Relaxed structures: Zr2CoGe2

Films of Zr2CoGe2 with (010) faces were cut to different thicknesses. Each has the bulk's composition, and bare surfaces. Indices refer to the conventional cell of the ordered crystal (C2/m). The in-plane lattice was held at the bulk's, and all atoms relaxed.

The (010) surface of Zr2CoGe2 (C2/m), 3.9 Å film, relaxed in r2SCAN:
20
Lattice="9.6556 0.0167 0 -4.5643 8.7635 0 0 0 14.966" pbc="T T F"
Ge -0.084 1.396 6.036
Ge 5.176 7.384 6.036
Ge 3.543 0.179 6.366
Ge 1.549 8.601 6.366
Co 7.312 2.045 6.792
Zr 2.264 2.698 6.817
Zr 2.827 6.082 6.817
Co -2.22 6.735 6.792
Zr -0.789 4.303 6.856
Zr 5.88 4.478 6.856
Zr 8.163 0.096 8.11
Zr 5.109 1.7 8.149
Zr -0.018 7.08 8.149
Zr -3.071 8.684 8.11
Co 0.062 2.353 8.174
Co 5.03 6.427 8.174
Ge 3.831 4.22 8.6
Ge 1.26 4.561 8.6
Ge 7.458 3.003 8.93
Ge -2.366 5.778 8.93

The (010) surface of Zr2CoGe2 (C2/m), 3.9 Å film, relaxed in PBEsol:
20
Lattice="9.5513 -0.0012 0 -4.5312 8.7305 0 0 0 14.966" pbc="T T F"
Ge -0.066 1.381 6.052
Ge 5.086 7.349 6.052
Ge 3.483 0.172 6.313
Ge 1.537 8.557 6.313
Co 7.231 2.019 6.775
Zr -0.773 4.286 6.847
Zr 5.793 4.443 6.847
Co -2.211 6.71 6.775
Zr 2.248 2.698 6.866
Zr 2.772 6.031 6.866
Zr 8.059 0.078 8.119
Zr 5.038 1.666 8.1
Zr -0.018 7.064 8.1
Zr -3.039 8.652 8.119
Co 0.055 2.345 8.191
Co 4.965 6.384 8.191
Ge 3.803 4.192 8.653
Ge 1.217 4.537 8.653
Ge 7.352 2.983 8.914
Ge -2.332 5.746 8.914

The (010) surface of Zr2CoGe2 (C2/m), 3.9 Å film, relaxed in r2SCAN+rVV10:
20
Lattice="9.6271 0.0186 0 -4.5491 8.743 0 0 0 14.966" pbc="T T F"
Ge -0.084 1.386 6.04
Ge 5.162 7.375 6.04
Ge 3.529 0.177 6.359
Ge 1.549 8.585 6.359
Co 7.291 2.042 6.792
Zr 2.262 2.699 6.817
Zr -0.782 4.295 6.844
Zr 5.86 4.467 6.844
Zr 2.816 6.062 6.817
Co -2.213 6.72 6.792
Zr 8.134 0.095 8.122
Zr 5.09 1.691 8.149
Zr -0.012 7.071 8.149
Zr -3.056 8.667 8.122
Co 0.062 2.348 8.174
Co 5.016 6.413 8.174
Ge 3.824 4.213 8.607
Ge 1.254 4.548 8.607
Ge 7.437 3.004 8.926
Ge -2.359 5.758 8.926

The (010) surface of Zr2CoGe2 (C2/m), 5.9 Å film, relaxed in r2SCAN:
30
Lattice="9.6556 0.0167 0 -4.5643 8.7635 0 0 0 16.932" pbc="T T F"
Ge -0.256 1.424 6.268
Ge 5.347 7.356 6.268
Ge 3.566 0.146 6.46
Co 7.055 2.046 6.513
Co -1.964 6.735 6.513
Ge 1.525 8.634 6.46
Zr -0.692 4.328 6.581
Zr 5.783 4.453 6.581
Zr 2.223 2.673 6.75
Zr 2.869 6.108 6.75
Zr 8.053 0.09 8.466
Zr 5.026 1.631 8.466
Co 0.324 2.388 8.466
Ge 7.473 3.037 8.466
Ge 3.871 4.113 8.466
Ge 1.22 4.667 8.466
Ge -2.381 5.743 8.466
Co 4.767 6.392 8.466
Zr 0.066 7.15 8.466
Zr -2.961 8.691 8.466
Zr 2.223 2.673 10.182
Zr 2.869 6.108 10.182
Co 7.055 2.046 10.419
Zr -0.692 4.328 10.351
Zr 5.783 4.453 10.351
Co -1.964 6.735 10.419
Ge 3.566 0.146 10.473
Ge 1.525 8.634 10.473
Ge -0.256 1.424 10.664
Ge 5.347 7.356 10.664

The (010) surface of Zr2CoGe2 (C2/m), 5.9 Å film, relaxed in PBEsol:
30
Lattice="9.5513 -0.0012 0 -4.5312 8.7305 0 0 0 16.932" pbc="T T F"
Ge -0.263 1.426 6.276
Ge 5.283 7.304 6.276
Ge 3.51 0.143 6.473
Co 6.97 2.029 6.505
Co -1.95 6.701 6.505
Ge 1.51 8.586 6.473
Zr -0.697 4.332 6.587
Zr 5.717 4.397 6.587
Zr 2.195 2.651 6.777
Zr 2.825 6.078 6.777
Zr 7.972 0.063 8.466
Zr 4.95 1.608 8.466
Co 0.285 2.391 8.466
Ge 7.385 3.008 8.466
Ge 3.824 4.09 8.466
Ge 1.196 4.639 8.466
Ge -2.365 5.721 8.466
Co 4.736 6.339 8.466
Zr 0.07 7.121 8.466
Zr -2.952 8.666 8.466
Zr 2.195 2.651 10.155
Zr 2.825 6.078 10.155
Zr -0.697 4.332 10.345
Zr 5.717 4.397 10.345
Co 6.97 2.029 10.427
Co -1.95 6.701 10.427
Ge 3.51 0.143 10.459
Ge 1.51 8.586 10.459
Ge -0.263 1.426 10.656
Ge 5.283 7.304 10.656

The (010) surface of Zr2CoGe2 (C2/m), 5.9 Å film, relaxed in r2SCAN+rVV10:
30
Lattice="9.6271 0.0186 0 -4.5491 8.743 0 0 0 16.932" pbc="T T F"
Ge -0.254 1.416 6.274
Ge 5.332 7.345 6.274
Ge 3.554 0.149 6.46
Co 7.031 2.044 6.513
Co -1.953 6.717 6.513
Ge 1.524 8.613 6.46
Zr -0.688 4.32 6.578
Zr 5.766 4.441 6.578
Zr 2.223 2.672 6.746
Zr 2.855 6.09 6.746
Zr 8.029 0.083 8.466
Zr 5.012 1.629 8.466
Co 0.324 2.379 8.466
Ge 7.457 3.03 8.466
Ge 3.862 4.108 8.466
Ge 1.216 4.654 8.466
Ge -2.379 5.731 8.466
Co 4.754 6.382 8.466
Zr 0.066 7.133 8.466
Zr -2.951 8.679 8.466
Zr 2.223 2.672 10.186
Zr 2.855 6.09 10.186
Co 7.031 2.044 10.419
Zr -0.688 4.32 10.354
Zr 5.766 4.441 10.354
Co -1.953 6.717 10.419
Ge 3.554 0.149 10.472
Ge 1.524 8.613 10.472
Ge -0.254 1.416 10.658
Ge 5.332 7.345 10.658

The (010) surface of Zr2CoGe2 (C2/m), 7.9 Å film, relaxed in r2SCAN:
40
Lattice="9.6556 0.0167 0 -4.5643 8.7635 0 0 0 18.898" pbc="T T F"
Ge -0.201 1.44 6.112
Ge 5.292 7.341 6.112
Ge 3.594 0.074 6.377
Ge 1.497 8.706 6.377
Zr -0.725 4.361 6.629
Zr 5.816 4.419 6.629
Co 7.213 2.024 6.657
Co -2.122 6.756 6.657
Zr 2.247 2.705 6.765
Zr 2.845 6.075 6.765
Zr 7.999 0.042 8.313
Co 0.214 2.461 8.273
Co 4.877 6.319 8.273
Zr -2.908 8.738 8.313
Zr 5.022 1.628 8.477
Ge 3.881 4.136 8.525
Ge 1.21 4.644 8.525
Zr 0.069 7.153 8.477
Ge 7.442 3.067 8.628
Ge -2.351 5.713 8.628
Ge -0.069 1.331 10.271
Ge 5.16 7.449 10.271
Ge 3.492 0.262 10.373
Zr 2.351 2.771 10.421
Zr 2.74 6.009 10.421
Ge 1.599 8.518 10.373
Co 7.159 1.938 10.625
Zr -0.626 4.356 10.585
Zr 5.717 4.424 10.585
Co -2.068 6.843 10.625
Zr 5.127 1.693 12.133
Zr -0.036 7.087 12.133
Co 0.16 2.375 12.241
Co 4.931 6.406 12.241
Zr 8.098 0.038 12.269
Zr -3.007 8.742 12.269
Ge 3.779 4.324 12.521
Ge 1.312 4.456 12.521
Ge 7.574 2.959 12.786
Ge -2.483 5.821 12.786

The (010) surface of Zr2CoGe2 (C2/m), 7.9 Å film, relaxed in PBEsol:
40
Lattice="9.5513 -0.0012 0 -4.5312 8.7305 0 0 0 18.898" pbc="T T F"
Ge -0.179 1.426 6.123
Ge 5.2 7.304 6.123
Ge 3.54 0.071 6.385
Ge 1.48 8.658 6.385
Zr -0.719 4.356 6.647
Zr 5.739 4.373 6.647
Co 7.147 2.007 6.665
Co -2.127 6.722 6.665
Zr 2.239 2.696 6.798
Zr 2.781 6.033 6.798
Zr 7.922 0.022 8.312
Co 0.187 2.455 8.274
Co 4.833 6.274 8.274
Zr -2.902 8.708 8.312
Zr 4.961 1.61 8.467
Zr 0.059 7.12 8.467
Ge 7.35 3.045 8.639
Ge 3.833 4.114 8.551
Ge 1.187 4.615 8.551
Ge -2.33 5.684 8.639
Ge 3.452 0.25 10.347
Ge -0.064 1.319 10.259
Ge 5.084 7.411 10.259
Ge 1.568 8.479 10.347
Zr 2.325 2.754 10.431
Zr 2.695 5.975 10.431
Co 7.099 1.909 10.625
Zr -0.636 4.342 10.586
Zr 5.656 4.387 10.586
Co -2.079 6.82 10.625
Zr 5.047 1.668 12.1
Zr -0.027 7.061 12.1
Co 0.139 2.357 12.233
Co 4.881 6.372 12.233
Zr 8.004 0.008 12.251
Zr -2.984 8.721 12.251
Ge 3.745 4.293 12.513
Ge 1.275 4.436 12.513
Ge 7.465 2.938 12.775
Ge -2.445 5.791 12.775

The (010) surface of Zr2CoGe2 (C2/m), 7.9 Å film, relaxed in r2SCAN+rVV10:
40
Lattice="9.6271 0.0186 0 -4.5491 8.743 0 0 0 18.898" pbc="T T F"
Ge -0.197 1.429 6.122
Ge 5.275 7.332 6.122
Ge 3.581 0.077 6.382
Ge 1.497 8.685 6.382
Zr -0.717 4.353 6.626
Zr 5.795 4.409 6.626
Co 7.189 2.024 6.656
Co -2.111 6.738 6.656
Zr 2.249 2.701 6.764
Zr 2.829 6.061 6.764
Zr 7.976 0.042 8.321
Co 0.214 2.452 8.277
Co 4.864 6.31 8.277
Zr -2.898 8.72 8.321
Zr 5.007 1.626 8.478
Ge 3.87 4.132 8.526
Ge 1.209 4.63 8.526
Zr 0.072 7.135 8.478
Ge 7.423 3.062 8.625
Ge -2.345 5.7 8.625
Ge -0.071 1.328 10.273
Ge 5.149 7.433 10.273
Ge 3.483 0.258 10.372
Zr 2.346 2.764 10.42
Zr 2.732 5.998 10.42
Ge 1.595 8.503 10.372
Co 7.138 1.938 10.621
Zr -0.624 4.348 10.577
Zr 5.702 4.413 10.577
Co -2.06 6.823 10.621
Zr 5.104 1.689 12.134
Zr -0.026 7.073 12.134
Co 0.163 2.366 12.242
Co 4.915 6.395 12.242
Zr 8.07 0.037 12.272
Zr -2.992 8.724 12.272
Ge 3.771 4.313 12.516
Ge 1.307 4.448 12.516
Ge 7.55 2.961 12.776
Ge -2.471 5.801 12.776
